Relaxed structures: amorphous SiO2/HfO2 with an oxide layer of 75% Sr and 25% Gd

Each slab has the added oxide between SiO2 below and HfO2 above. Learned potentials melted, quenched and relaxed it. DFT then relaxed only its middle, for up to 12 steps.

A slab (Gd2Hf24O105Si24Sr6), relaxed in r2SCAN:
161
Lattice="10.5 0 0 0 10.5 0 0 0 29" pbc="T T F"
O 7.79 6.24 5.242
O 10.41 6.859 5.232
O 4.939 6.402 5.293
O 6.233 4.165 5.467
O 9.533 4.225 5.572
O 2.525 7.428 5.617
O 0.733 9.463 5.603
O 2.498 0.951 5.782
Si 6.339 5.727 5.797
Si 9.263 5.832 5.824
O 10.414 1.648 5.888
O 7.831 2.153 5.864
O 5.089 1.95 6.026
Si 0.988 7.881 5.952
Si 1.001 0.464 6.23
Si 6.422 2.822 6.334
Si 9.294 2.764 6.298
Si 3.802 6.824 6.409
Si 3.625 1.691 6.693
O 2.949 3.075 7.18
O 3.467 5.588 7.442
O 6.349 5.993 7.404
O 9.305 6.053 7.449
O 4.55 7.909 7.374
O 0.857 7.606 7.554
O 0.977 0.293 7.835
O 1.061 4.887 7.791
O 3.947 0.714 7.927
O 9.174 3.035 7.921
O 6.599 3.22 7.921
O 7.126 8.416 7.878
Si 2.572 4.368 8.054
Si 5.906 7.375 8.109
Si 0.24 6.236 8.184
O 9.079 9.995 8.567
O 6.504 0.295 8.672
Si 7.905 3.385 8.898
Si 7.565 9.588 8.897
Si 0.013 0.092 9.13
Si 4.952 0.549 9.23
O 2.836 4.149 9.625
O 0.243 6.349 9.734
O 5.595 7.089 9.657
O 8.225 4.762 9.787
O 10.285 1.424 10.041
O 4.651 9.573 9.982
O 7.838 2.305 10.123
O 4.865 1.75 10.238
O 0.56 9.518 10.201
O 7.149 8.981 10.47
Si 5.524 8.386 10.625
Si 9.158 1.984 11.093
Si 2.856 4.171 11.225
Si 0.764 6.385 11.227
Si 8.758 4.88 11.373
O 1.745 7.655 11.37
O 9.618 3.488 11.609
Si 1.396 9.283 11.594
O 1.541 5.037 11.744
O 2.581 10.411 11.706
O 4.095 5.086 11.783
O 2.737 2.72 11.913
O 9.778 6.133 11.908
Sr 6.053 2.791 11.973
O 4.952 7.761 12.016
O 8.64 1.043 12.253
O 7.491 4.983 12.324
Sr 8.689 9.086 12.525
Si 3.058 1.223 12.611
Si 4.267 6.437 12.804
O 0.506 9.222 12.911
O 4.56 1.254 13.159
O 2.906 6.726 13.62
O 2.021 1.095 13.88
O 5.333 5.92 13.873
O 8.117 7.383 14.129
Gd 1.399 5.046 14.316
Hf 7.166 5.564 14.353
O 7.029 3.584 14.7
Sr 1.755 8.76 15.052
O 2.441 3.336 15.173
Sr 5.484 1.748 15.405
Si 2.047 1.76 15.392
O 10.043 4.737 15.388
Sr 8.973 2.468 15.667
O 0.625 1.37 16.055
O 1.482 6.388 16.098
Gd 8.154 8.415 16.068
O 10.188 9.298 16.064
O 7.328 0.167 16.157
O 3.223 0.958 16.208
O 6.741 6.29 16.225
Sr 3.601 5.39 17.183
Hf 0.091 5.463 17.231
O 8.954 6.746 17.573
O 8.813 4.133 17.716
O 5.618 4.205 17.74
O 1.997 9.318 17.681
Hf 0.095 10.473 17.659
O 5.35 1.461 17.809
O 1.564 4.213 17.792
O 5.305 9.443 17.834
Hf 7.232 5.419 17.942
O 9.132 1.381 18.097
O 8.685 9.352 18.111
Hf 3.538 0.347 18.179
Hf 7.051 0.262 18.201
O 1.541 1.225 18.536
O 3.667 7.12 18.874
O 0.431 6.847 19.03
O 6.985 7.013 19.173
Hf 5.349 2.939 19.31
Hf 9.097 7.9 19.333
Hf 1.967 8.132 19.317
Hf 8.774 2.936 19.372
Hf 1.95 3.031 19.367
Hf 5.334 8.209 19.381
O 3.675 1.781 19.553
O 7.079 1.788 19.556
O 0.147 9.352 19.715
O 3.623 4.223 19.777
O 7.195 4.289 19.812
O 3.581 9.51 19.849
O 0.068 3.792 19.882
O 6.921 9.536 19.883
O 1.854 3.016 21.456
O 5.352 3.015 21.456
O 8.853 3.015 21.458
O 1.851 8.265 21.458
O 5.353 8.266 21.46
O 8.853 8.266 21.46
O 1.857 5.541 21.65
O 1.854 0.291 21.652
O 5.356 0.29 21.652
O 8.853 0.289 21.657
O 5.353 5.54 21.653
O 8.854 5.539 21.656
Hf 0.105 4.427 21.941
Hf 3.604 4.426 21.941
Hf 7.102 4.427 21.941
Hf 0.104 9.676 21.944
Hf 3.604 9.678 21.942
Hf 7.103 9.676 21.946
Hf 1.855 1.763 23.04
Hf 5.354 1.761 23.04
Hf 8.854 1.762 23.041
Hf 1.855 7.011 23.04
Hf 5.353 7.011 23.042
Hf 8.855 7.011 23.042
O 0.104 3.053 23.411
O 3.603 3.055 23.413
O 7.1 3.053 23.412
O 0.104 8.301 23.415
O 3.6 8.305 23.412
O 7.103 8.304 23.417
O 0.104 0.614 23.467
O 3.605 0.615 23.466
O 7.103 0.614 23.471
O 0.107 5.861 23.466
O 3.604 5.864 23.469
O 7.102 5.865 23.466

A slab (Gd2Hf24O105Si24Sr6), relaxed in r2SCAN:
161
Lattice="10.5 0 0 0 10.5 0 0 0 29" pbc="T T F"
O 8.519 3.264 5.33
O 7.074 5.351 5.259
O 4.987 6.878 5.419
O 9.658 9.838 5.45
O 0.181 1.954 5.598
O 0.359 4.674 5.611
O 10.15 7.222 5.622
O 5.812 2.971 5.697
O 3.707 4.437 5.734
O 2.232 6.563 5.689
O 7.643 7.976 5.699
Si 7.146 3.866 5.927
Si 6.57 6.749 5.909
Si 9.993 3.36 6.021
Si 3.713 6.039 6.082
Si 9.18 8.419 6.126
Si 0.029 0.477 6.25
Si 0.732 6.16 6.19
O 3.584 1.677 6.342
Si 4.358 3.107 6.431
O 1.559 10.446 6.458
Si 2.772 0.63 7.301
O 6.54 6.491 7.498
O 9.819 3.483 7.633
O 7.267 3.893 7.552
O 9.779 0.637 7.694
O 3.912 6.239 7.686
O 9.44 8.628 7.745
O 0.684 6.24 7.82
O 3.672 9.899 7.902
O 4.418 3.445 8.001
O 2.139 1.494 8.529
Si 8.556 4.02 8.507
Si 5.299 6.483 8.509
O 8.817 5.601 8.83
Si 9.726 9.904 8.771
O 5.302 7.998 9.103
Si 10.291 6.197 9.165
Si 4.269 9.226 9.263
Si 4.461 3.885 9.512
O 5.338 5.272 9.62
O 0.673 10.175 9.647
O 8.518 9.949 9.765
Si 1.473 1.06 9.926
O 8.214 3.196 9.862
O 2.94 4.066 9.978
O 0.615 5.197 10.134
O 10.182 7.543 10.073
O 5.037 10.384 10.134
O 3.094 8.627 10.186
O 4.912 2.53 10.27
O 0.567 2.122 10.743
Si 4.406 1.16 10.939
Si 2.001 4.957 10.9
O 2.768 0.887 11
O 2.859 6.248 11.282
Si 8.121 2.944 11.486
Si 2.874 7.824 11.572
Si 10.266 7.885 11.655
Sr 7.337 9.895 11.75
O 1.36 8.238 12.013
O 8.314 1.489 12.108
Si 0.331 3.039 12.108
O 6.702 3.504 12.092
O 9.412 3.797 12.071
O 1.549 4.136 12.226
O 9.686 9.275 12.271
O 5.125 1.193 12.388
O 9.613 6.866 12.698
O 3.814 8.211 12.797
Gd 1.045 0.006 13.005
Si 5.675 2.658 13.082
O 0.548 2.129 13.411
O 4.404 3.557 13.438
Hf 9.417 8.242 14.269
O 6.407 2.175 14.429
O 7.753 9.162 14.486
O 10.245 10.149 14.643
O 2.506 10.176 14.593
Sr 8.751 1.575 14.758
Sr 2.258 3.707 14.773
Hf 3.145 8.196 14.751
O 0.864 7.826 15.062
O 3.087 6.225 15.197
Sr 5.546 4.798 15.297
Sr 4.676 0.864 15.599
O 0.251 4.999 15.648
O 8.644 6.684 15.585
O 4.716 8.743 15.753
O 8.129 3.983 15.863
Si 9.189 5.228 16.002
O 4.145 3.152 16.378
O 0.779 2.12 16.511
Gd 0.981 10.268 16.512
Hf 1.472 6.555 16.595
O 2.474 8.262 16.94
Sr 7.544 8.609 17.061
O 9.411 10.255 17.426
O 2.986 0.211 17.53
O 2.241 4.853 17.468
O 5.762 10.195 17.579
O 9.352 4.986 17.666
Hf 4.18 8.937 17.746
O 6.018 4.619 17.769
Hf 0.648 3.558 17.911
Hf 7.778 3.61 18.043
O 0.271 7.166 18.092
Hf 3.86 3.716 18.248
O 7.198 1.797 18.28
O 5.151 7.364 18.324
O 9.541 2.544 18.658
O 2.142 2.706 18.882
O 7.834 7.044 18.959
Hf 9.384 0.629 19.158
O 4.501 2.018 19.209
Hf 5.984 0.646 19.305
Hf 6.101 6 19.336
Hf 9.629 6.193 19.341
Hf 2.683 0.88 19.366
O 0.798 0.021 19.547
O 0.447 4.699 19.728
O 4.224 9.922 19.741
O 7.768 4.614 19.778
O 4.422 4.859 19.799
O 7.74 10.124 19.802
O 6.023 0.75 21.427
O 2.518 0.753 21.428
O 9.52 0.753 21.431
O 2.517 6.004 21.429
O 6.022 6 21.424
O 9.523 6.001 21.425
O 2.521 3.474 21.624
O 6.021 3.473 21.617
O 9.522 3.473 21.626
O 2.52 8.726 21.626
O 6.022 8.722 21.62
O 9.52 8.724 21.621
Hf 0.771 4.59 21.913
Hf 4.271 4.588 21.909
Hf 7.771 4.588 21.907
Hf 0.769 9.84 21.913
Hf 4.271 9.838 21.91
Hf 7.771 9.84 21.911
Hf 2.521 2.002 23.013
Hf 6.021 2.002 23.01
Hf 9.52 2.002 23.017
Hf 2.52 7.252 23.014
Hf 6.021 7.25 23.01
Hf 9.52 7.251 23.011
O 0.77 0.707 23.388
O 4.27 0.705 23.382
O 7.771 0.707 23.387
O 0.771 3.15 23.44
O 4.272 3.147 23.436
O 7.767 3.15 23.438
O 0.768 5.957 23.387
O 4.273 5.955 23.383
O 7.772 5.956 23.38
O 0.768 8.4 23.438
O 4.271 8.397 23.437
O 7.769 8.398 23.438

A slab (Gd2Hf24O105Si24Sr6), relaxed in r2SCAN:
161
Lattice="10.5 0 0 0 10.5 0 0 0 29" pbc="T T F"
O 1.726 0.815 5.245
O 8.563 4.352 5.299
O 4.494 1.259 5.444
O 8.873 7.211 5.378
O 9.904 9.843 5.367
O 7.326 1.817 5.569
O 9.898 2.016 5.604
O 2.766 3.223 5.627
Si 0.227 0.651 5.907
Si 2.967 1.622 5.938
O 5.592 3.574 5.851
O 6.58 5.995 5.908
Si 8.563 2.838 5.985
Si 8.208 5.837 5.955
Si 5.797 2.002 6.112
O 1.761 5.754 6.131
Si 9.53 8.482 6.194
Si 2.728 4.519 6.58
Si 5.654 4.928 6.716
O 0.451 7.987 6.748
O 4.114 5.325 6.841
Si 1.43 6.865 7.282
O 8.553 8.902 7.407
O 0.432 0.506 7.523
O 2.876 1.287 7.532
O 8.64 5.703 7.526
O 8.455 3.114 7.598
O 5.712 1.647 7.683
O 2.737 7.598 7.912
O 2.188 3.916 7.995
O 6.353 4.644 8.162
Si 7.969 4.474 8.372
Si 1.719 0.686 8.507
O 0.811 6.047 8.534
Sr 4.73 7.224 8.755
O 6.681 10.021 8.825
Si 8.082 9.222 8.905
Si 6.277 1.084 9.109
O 2.344 9.855 9.167
Si 1.673 4.879 9.264
O 7.645 1.795 9.597
O 7.645 7.829 9.66
O 1.313 1.587 9.801
O 9.135 10.078 9.764
O 8.304 4.279 9.888
O 3.034 5.356 10.042
O 5.266 1.423 10.348
O 0.747 4.329 10.477
O 4.374 8.801 10.613
Si 2.748 9.259 10.643
Si 8.084 2.881 10.692
O 1.901 8.053 11.147
O 4.947 6.352 11.305
Si 7.913 7.549 11.28
Si 1.441 1.052 11.354
O 9.479 2.64 11.43
O 4.391 3.668 11.445
Si 9.192 10.153 11.423
Si 3.804 5.177 11.497
O 2.743 0.14 11.57
O 8.321 6.092 11.617
Si 5.38 2.403 11.673
O 9.143 8.532 11.732
O 0.183 0.156 11.796
O 6.883 3.087 11.752
Si 0.282 3.522 11.815
Si 4.955 7.907 11.88
O 6.561 8.166 12.038
O 1.461 2.434 12.235
O 8.034 0.312 12.257
Sr 0.36 6.812 12.406
O 3.044 5.448 12.879
O 5.117 1.655 13.067
O 0.027 4.402 13.111
O 4.135 8.245 13.189
Sr 8.019 4.973 13.628
O 8.984 7.246 14.18
Sr 7.323 9.405 14.172
Sr 2.161 3.864 14.494
O 5.747 3.72 14.612
Si 5.29 2.128 14.662
O 5.474 6.562 14.733
O 1.453 6.767 14.657
Hf 3.419 7.067 14.673
O 6.485 1.25 15.349
O 3.816 2.11 15.337
Gd 10.151 7.531 15.822
O 7.724 5.144 16.005
Hf 5.71 5.168 15.98
O 3.248 8.42 16.058
O 3.548 5.334 16.178
O 8.59 9.135 16.395
Sr 2.719 1.246 17.309
Gd 7.725 1.539 17.274
O 9.212 3.313 17.52
O 6.486 3.466 17.616
O 1.035 9.857 17.553
O 1.524 3.461 17.666
O 6.396 6.644 17.682
O 1.191 6.699 17.663
O 9.059 6.716 17.772
Hf 2.494 8.456 17.87
O 6.673 10.138 17.868
Hf 8.084 4.891 17.964
Hf 2.573 5.172 18.05
Hf 7.758 8.387 18
O 3.769 9.726 18.584
O 3.584 6.966 18.685
O 9.466 1.233 18.802
O 4.408 1.662 18.875
O 4.273 4.665 19.003
Hf 0.077 3.08 19.084
Hf 10.484 6.722 19.34
O 9.271 8.651 19.321
Hf 0.137 10.238 19.312
Hf 5.41 10.417 19.342
Hf 5.528 3.155 19.358
Hf 5.347 6.538 19.373
O 9.529 4.887 19.462
O 1.326 1.449 19.749
O 6.368 8.382 19.739
O 6.767 1.532 19.794
O 6.753 4.991 19.777
O 1.489 5.111 19.781
O 1.355 8.403 19.783
O 0.234 3.22 21.417
O 5.484 3.22 21.423
O 0.232 6.721 21.419
O 5.481 6.722 21.424
O 0.231 10.219 21.418
O 5.48 10.221 21.424
O 2.763 3.221 21.617
O 8.011 3.221 21.621
O 2.76 6.72 21.618
O 8.009 6.724 21.622
O 2.759 10.221 21.618
O 8.008 10.222 21.621
Hf 1.648 1.471 21.901
Hf 6.898 1.472 21.909
Hf 1.65 4.969 21.902
Hf 6.899 4.971 21.907
Hf 1.647 8.47 21.902
Hf 6.896 8.472 21.911
Hf 4.234 3.219 23.008
Hf 9.486 3.22 23.005
Hf 4.232 6.719 23.008
Hf 9.485 6.721 23.005
Hf 4.231 10.22 23.008
Hf 9.485 10.22 23.005
O 0.28 1.471 23.373
O 3.087 1.471 23.431
O 5.529 1.47 23.381
O 8.339 1.472 23.434
O 0.281 4.968 23.373
O 3.088 4.971 23.432
O 5.529 4.97 23.378
O 8.341 4.973 23.433
O 0.28 8.471 23.376
O 3.087 8.47 23.43
O 5.528 8.47 23.383
O 8.34 8.473 23.434

A slab (Gd2Hf24O105Si24Sr6), relaxed in r2SCAN:
161
Lattice="10.5 0 0 0 10.5 0 0 0 29" pbc="T T F"
O 9.453 1.031 5.202
O 2.692 1.472 5.215
O 0.976 9.902 5.194
O 3.265 4.152 5.437
O 9.105 8.671 5.401
O 3.424 9.337 5.388
O 4.354 6.725 5.46
O 8.498 3.562 5.584
Si 9.963 10.041 5.714
O 0.69 3.065 5.833
Si 2.359 10.477 5.809
O 5.934 4.643 5.872
O 8.193 6.123 5.928
Si 9.647 2.476 5.997
Si 2.338 2.895 5.965
Si 4.397 5.188 6.075
Si 4.208 8.184 6.207
Si 7.524 4.675 6.312
Si 8.807 7.499 6.534
O 5.645 8.907 6.486
O 9.979 10.101 7.336
O 2.252 0.192 7.442
O 10.143 7.243 7.397
O 2.799 2.696 7.521
O 9.347 2.107 7.56
O 3.961 5.355 7.644
O 3.351 7.867 7.561
O 7.769 8.031 7.641
O 7.481 0.161 7.688
Si 6.704 9.219 7.671
O 7.533 4.379 7.899
Si 9.003 0.622 8.117
Si 2.952 1.328 8.386
Si 3.072 6.487 8.396
O 1.5 6.109 8.529
O 4.458 0.77 8.65
O 6.004 2.764 8.934
Si 0.036 6.579 8.877
O 9.789 5.169 9.166
O 6.209 9.185 9.213
Si 7.102 3.85 9.339
O 8.678 0.147 9.719
O 2.029 1.355 9.682
Si 5.222 1.673 9.787
O 3.659 6.903 9.873
O 8.414 3.151 10.033
Si 7.172 10.078 10.165
O 0.117 7.385 10.313
O 3.093 9.54 10.306
Si 9.56 4.232 10.48
O 6.564 4.851 10.498
O 6.303 0.842 10.678
Si 1.989 0.159 10.804
O 4.292 2.402 10.851
Si 3.537 8.122 10.96
O 0.548 10.102 11.038
O 0.272 3.408 11.137
O 7.401 9.164 11.481
O 8.91 5.239 11.582
Si 0.822 7.158 11.837
O 4.885 8.359 11.841
Si 7.303 5.249 11.942
O 2.326 7.775 11.971
O 2.525 0.889 12.139
O 1.098 5.604 12.081
Si 3.463 2.194 12.258
O 6.887 6.761 12.251
Gd 9.463 9.65 12.346
O 2.609 3.544 12.432
Si 1.067 4.034 12.448
Si 6.363 8.245 12.498
O 10.45 7.827 13.014
Sr 6.946 1.955 13.124
O 7.14 4.327 13.216
O 4.481 1.945 13.44
O 8.879 0.518 13.785
O 0.415 3.723 13.862
O 6.694 8.776 13.941
Sr 9.055 4.933 15.015
O 2.346 0.326 15.074
O 6.306 1.205 15.142
Hf 4.189 1.041 15.312
Sr 0.121 1.362 15.286
Sr 1.175 8.592 15.545
Gd 7.299 9.996 15.783
Sr 1.923 4.253 16.089
O 0.172 6.387 16.136
O 4.867 9.911 16.287
O 3.893 2.614 16.416
O 9.996 3.331 16.422
O 9.689 9.793 16.422
O 3.483 4.733 17.917
O 6.634 8.787 17.866
O 6.129 4.471 18.02
O 1.098 8.297 17.982
O 8.84 1.281 18.078
O 0.814 1.371 18.093
O 6.137 1.401 18.093
Hf 10.344 6.51 18.103
Sr 4.934 6.652 18.066
O 0.902 4.705 18.2
Hf 4.684 3.028 18.287
Hf 5.028 10.138 18.261
Hf 9.983 3.073 18.381
O 8.84 5.181 18.386
Hf 10.048 10.072 18.386
O 3.621 1.01 18.596
O 9.134 8.038 18.671
O 3.772 8.737 18.766
Hf 7.462 1.363 19.619
Hf 7.29 4.681 19.596
Hf 2.308 4.829 19.648
Hf 2.057 1.451 19.683
Hf 2.17 8.151 19.699
Hf 7.483 8.48 19.665
O 8.551 3.078 19.826
O 3.337 3.104 19.851
O 3.333 6.506 19.888
O 8.665 10.154 19.911
O 6.547 6.612 19.987
O 1.08 10.057 20.049
O 0.793 3.05 20.128
O 6.042 3.029 20.14
O 0.78 6.556 20.053
O 6.096 10.079 20.115
O 2.035 1.322 21.772
O 7.286 1.321 21.773
O 2.035 4.815 21.77
O 7.285 4.817 21.775
O 2.034 8.32 21.767
O 7.283 8.319 21.773
O 4.757 1.316 21.961
O 10.007 1.324 21.968
O 4.757 4.813 21.966
O 10.005 4.819 21.966
O 4.756 8.315 21.964
O 10.006 8.32 21.968
Hf 0.625 3.072 22.256
Hf 5.875 3.066 22.255
Hf 0.62 6.569 22.251
Hf 5.871 6.565 22.255
Hf 0.622 10.072 22.254
Hf 5.872 10.067 22.254
Hf 3.289 1.315 23.355
Hf 8.538 1.321 23.359
Hf 3.286 4.813 23.356
Hf 8.537 4.818 23.359
Hf 3.284 8.315 23.353
Hf 8.534 8.318 23.358
O 1.994 3.07 23.731
O 7.243 3.069 23.731
O 1.99 6.57 23.723
O 7.239 6.572 23.73
O 1.991 10.066 23.727
O 7.241 10.069 23.73
O 4.436 3.062 23.78
O 9.686 3.072 23.784
O 4.431 6.563 23.779
O 9.682 6.568 23.78
O 4.433 10.065 23.777
O 9.683 10.071 23.779

A slab (Gd2Hf24O105Si24Sr6), relaxed in r2SCAN:
161
Lattice="10.5 0 0 0 10.5 0 0 0 29" pbc="T T F"
O 9.097 1.572 5.107
O 8.231 4.339 5.195
O 7.171 6.848 5.197
O 8.261 9.441 5.252
O 0.413 10.182 5.496
Si 9.341 0.075 5.758
O 3.192 10.084 5.848
Si 8.939 3.014 5.898
O 5.529 4.785 5.867
Si 7.1 5.345 5.877
Si 7.196 8.347 5.885
O 5.653 8.899 5.902
O 5.599 0.946 6.081
O 2.897 3.779 6.32
O 10.487 3.394 6.409
Si 4.717 10.113 6.468
Si 1.708 10.411 6.479
O 1.726 1.472 6.918
O 7.702 2.66 6.922
Si 4.393 4.19 6.926
Si 1.526 3.075 6.984
Si 6.295 1.896 7.219
O 9.164 0.213 7.375
O 7.541 5.536 7.437
O 7.702 8.119 7.414
O 5.116 2.912 7.621
O 1.435 9.415 7.736
O 4.487 10.1 8.077
O 4.138 5.215 8.158
O 6.744 0.899 8.411
Si 7.386 6.855 8.38
O 1.603 3.578 8.517
Si 8.28 0.438 8.696
O 5.848 6.997 8.879
O 9.01 1.888 9.191
Si 1.53 8.687 9.214
O 0.847 7.157 9.287
Si 4.968 5.732 9.452
O 3.158 8.38 9.472
Si 4.354 9.449 9.542
O 9.91 4.698 9.674
O 8.329 6.971 9.652
O 8.207 9.981 9.979
Sr 2.155 2.009 10.15
Si 9.498 3.15 10.122
O 6.026 4.627 10.073
Si 0.393 5.898 10.246
O 5.753 8.958 10.193
O 1.076 9.725 10.329
O 3.972 0.125 10.623
O 4.063 6.122 10.713
O 1.637 5.23 11.046
Si 7.022 9.508 10.994
O 0.076 2.515 11.11
O 8.113 3.383 11.064
Si 8.425 6.98 11.267
Si 6.9 4.4 11.431
O 9.999 6.634 11.486
O 6.406 0.233 11.91
Si 2.984 5.719 11.875
O 7.534 5.814 11.925
O 7.798 8.37 11.852
O 4.399 2.115 11.983
Si 4.736 0.528 12.058
Sr 1.931 9.111 12.563
Sr 9.025 1.617 12.653
O 6.121 3.815 12.717
O 3.527 4.409 12.684
O 2.626 6.896 12.86
Si 4.611 3.286 13.146
O 4.067 10.307 13.284
O 10.483 8.442 13.893
O 10.127 3.154 14.039
Sr 0.104 5.861 14.038
O 10.334 0.554 14.425
O 4.448 2.693 14.608
Si 0.202 2.108 15.135
Si 0.313 9.513 15.052
O 1.945 9.606 15.152
O 1.787 2.164 15.411
Gd 3.554 0.585 15.631
O 1.67 5.701 15.599
Sr 3.345 7.467 15.729
Gd 2.842 4.097 16.248
Sr 7.986 0.263 16.337
O 4.962 9.512 16.296
O 9.78 2.094 16.446
O 4.573 5.548 16.404
O 10.005 9.327 16.411
O 3.789 0.938 17.865
O 1.268 4.013 18.11
O 3.905 7.559 18.099
O 1.086 0.498 18.234
O 6.411 0.589 18.192
O 3.894 3.843 18.216
O 9.24 4.112 18.247
O 9.184 7.413 18.215
O 6.399 7.518 18.175
O 9.108 0.44 18.306
O 6.382 3.922 18.271
Hf 5.099 5.745 18.314
O 1.183 7.503 18.253
Hf 5.162 9.19 18.303
Hf 10.284 2.258 18.483
Hf 10.35 9.199 18.54
Hf 5.127 2.281 18.719
Hf 10.352 5.782 18.651
Hf 2.472 0.568 19.671
Hf 7.786 4.054 19.734
Hf 7.745 7.475 19.723
Hf 2.569 7.567 19.686
O 3.652 9.41 19.683
Hf 7.745 0.461 19.802
Hf 2.511 3.995 19.754
O 3.628 5.76 19.782
O 8.862 2.268 19.918
O 8.905 9.195 19.99
O 3.668 2.228 20.108
O 1.111 2.307 20.131
O 6.402 5.759 20.133
O 8.931 5.773 20.085
O 6.375 9.275 20.118
O 1.144 5.714 20.193
O 1.162 9.262 20.174
O 6.401 2.213 20.256
O 2.285 0.505 21.837
O 7.537 0.512 21.844
O 2.287 4.008 21.838
O 7.537 4.003 21.844
O 2.287 7.506 21.842
O 7.536 7.507 21.843
O 5.009 0.508 22.033
O 10.258 0.506 22.032
O 5.009 4.006 22.036
O 10.259 4.008 22.035
O 5.01 7.506 22.037
O 10.258 7.507 22.036
Hf 0.873 2.257 22.319
Hf 6.127 2.257 22.329
Hf 0.875 5.758 22.325
Hf 6.124 5.756 22.326
Hf 0.874 9.257 22.323
Hf 6.124 9.258 22.324
Hf 3.537 0.505 23.422
Hf 8.79 0.506 23.427
Hf 3.537 4.005 23.425
Hf 8.79 4.006 23.428
Hf 3.538 7.505 23.426
Hf 8.789 7.506 23.427
O 2.243 2.257 23.792
O 7.494 2.26 23.806
O 9.938 2.256 23.848
O 2.243 5.757 23.799
O 7.494 5.758 23.799
O 2.244 9.261 23.797
O 4.684 9.256 23.848
O 7.494 9.26 23.797
O 4.685 2.254 23.851
O 4.685 5.755 23.851
O 9.936 5.756 23.85
O 9.936 9.257 23.851

A slab (Gd2Hf24O105Si24Sr6), relaxed in r2SCAN:
161
Lattice="10.5 0 0 0 10.5 0 0 0 29" pbc="T T F"
O 8.393 4.509 5.09
O 8.244 7.063 5.08
O 7.973 9.884 5.165
O 0.347 5.81 5.301
O 7.394 2.097 5.432
O 5.726 4.216 5.565
O 3.001 4.612 5.594
Si 9.213 5.822 5.616
O 9.852 1.128 5.768
Si 8.248 0.815 5.941
Si 7.237 3.66 5.869
Si 8.273 8.459 5.921
O 0.649 3.451 6.012
Si 1.443 4.853 6.105
O 4.195 2.248 6.201
Si 4.308 3.884 6.288
O 9.821 8.393 6.358
Si 0.405 1.994 6.648
O 1.873 1.411 6.899
O 9.158 5.789 7.243
O 1.326 9.439 7.168
Si 3.43 1.327 7.289
O 7.431 8.527 7.337
O 3.8 10.243 7.393
O 7.784 0.582 7.495
O 7.485 3.846 7.482
O 1.698 5.361 7.635
Si 0.031 8.687 7.761
O 4.382 4.26 7.892
O 10.147 2.132 8.044
O 3.086 7.684 7.956
Si 2.68 9.255 8.016
Si 8.338 4.94 8.339
Si 7.905 9.722 8.375
Si 1.965 6.646 8.574
O 0.535 7.417 8.631
O 9.495 9.501 8.705
O 3.798 1.893 8.761
Si 4.548 3.307 9.203
O 9.487 4.238 9.289
O 7.426 5.712 9.429
Si 9.906 2.688 9.517
O 6.056 2.797 9.544
O 2.153 9.557 9.532
O 6.975 9.869 9.702
O 2.415 6.197 10.045
O 8.584 1.938 10.09
O 4.119 4.187 10.49
O 0.614 2.501 10.585
Si 7.188 2.527 10.649
Si 1.247 9.245 10.846
O 0.113 8.125 10.892
Si 7.564 5.553 11.069
O 4.65 10.181 11.093
O 0.422 0.075 11.208
Si 6.285 10.223 11.152
Si 3.025 5.292 11.258
O 7.516 3.914 11.441
O 9.042 6.089 11.523
O 6.667 1.303 11.61
Si 1.023 1.449 11.815
O 6.473 6.306 11.885
O 2.106 4.199 11.961
O 2.378 9 11.981
Si 10.062 7.233 12.108
O 2.663 1.124 12.152
O 6.805 9.305 12.344
Si 3.496 10.149 12.269
O 3.802 6.144 12.414
O 0.711 6.45 12.828
Sr 10.354 4.234 12.949
Sr 4.06 3.283 13.057
O 0.215 1.756 13.151
O 9.413 8.278 13.212
Gd 5.537 7.609 13.257
Sr 8.485 0.212 13.612
O 4.141 9.695 13.662
Sr 2.266 6.521 14.512
O 8.996 3.508 14.833
O 1.936 3.946 14.791
Si 9.647 7.855 14.817
O 9.201 6.312 14.937
O 4.618 2.371 15.21
O 6.157 7.466 15.332
O 0.638 8.159 15.396
O 7.192 0.83 15.513
Sr 0.265 2.227 15.632
O 8.8 8.979 15.616
O 6.655 4.471 15.749
O 4.03 5.492 15.712
Sr 3.676 0.004 15.963
Hf 8.586 4.838 16.149
Hf 3.268 3.589 16.191
Hf 6.384 2.439 16.421
O 2.364 1.86 16.819
Hf 5.562 6.071 16.806
Gd 6.921 9.354 16.795
O 0.47 0.194 16.914
O 10.254 4.283 17.382
Hf 0.098 8.827 17.428
O 5.551 0.713 17.483
O 4.986 3.685 17.475
O 4.971 8.038 17.483
O 10 6.891 17.605
O 7.969 2.994 17.669
O 7.455 5.989 17.755
O 1.973 7.653 17.783
O 2.469 4.436 17.931
Hf 1.097 5.842 18.325
O 8.517 8.838 18.31
Hf 1.549 0.934 18.518
O 3.084 10.041 18.471
Hf 9.331 3.499 19.034
O 4.631 5.971 18.979
Hf 8.543 6.995 19.087
Hf 3.761 7.873 19.084
Hf 4.017 3.909 19.199
Hf 4.625 0.646 19.267
O 3.017 2.066 19.323
O 0.508 9.719 19.347
O 0.246 2.212 19.48
O 5.446 2.456 19.678
O 9.979 5.441 19.678
O 5.178 9.303 19.897
O 1.964 6.392 20.02
O 7.295 6.702 20.661
O 9.623 7.725 20.85
O 9.061 3.499 21.058
O 4.005 4.085 21.213
O 6.636 0.704 21.322
O 6.534 4.151 21.331
O 4.073 7.555 21.337
Hf 10.431 9.615 21.287
O 4.023 0.706 21.373
O 9.343 0.808 21.35
Hf 0.582 6.174 21.538
O 1.251 4.178 21.556
Hf 5.513 2.432 21.708
Hf 5.619 5.965 21.738
Hf 0.181 2.376 21.815
O 1.323 0.519 21.88
O 1.345 8.123 22.086
Hf 5.42 9.645 22.051
Hf 8.194 7.387 22.41
O 6.218 7.913 22.54
Hf 8.105 4.079 22.734
O 9.498 5.811 22.746
O 8.933 9.286 22.849
Hf 7.973 0.765 22.887
Hf 2.799 4.181 22.858
Hf 2.898 0.901 23.019
Hf 3.039 7.528 22.995
O 4.146 2.502 23.249
O 6.867 2.518 23.217
O 7.068 5.753 23.236
O 4.224 5.793 23.258
O 1.77 5.936 23.299
O 9.342 2.435 23.368
O 1.668 2.511 23.421
O 3.6 9.482 23.444
O 6.357 10.322 23.626
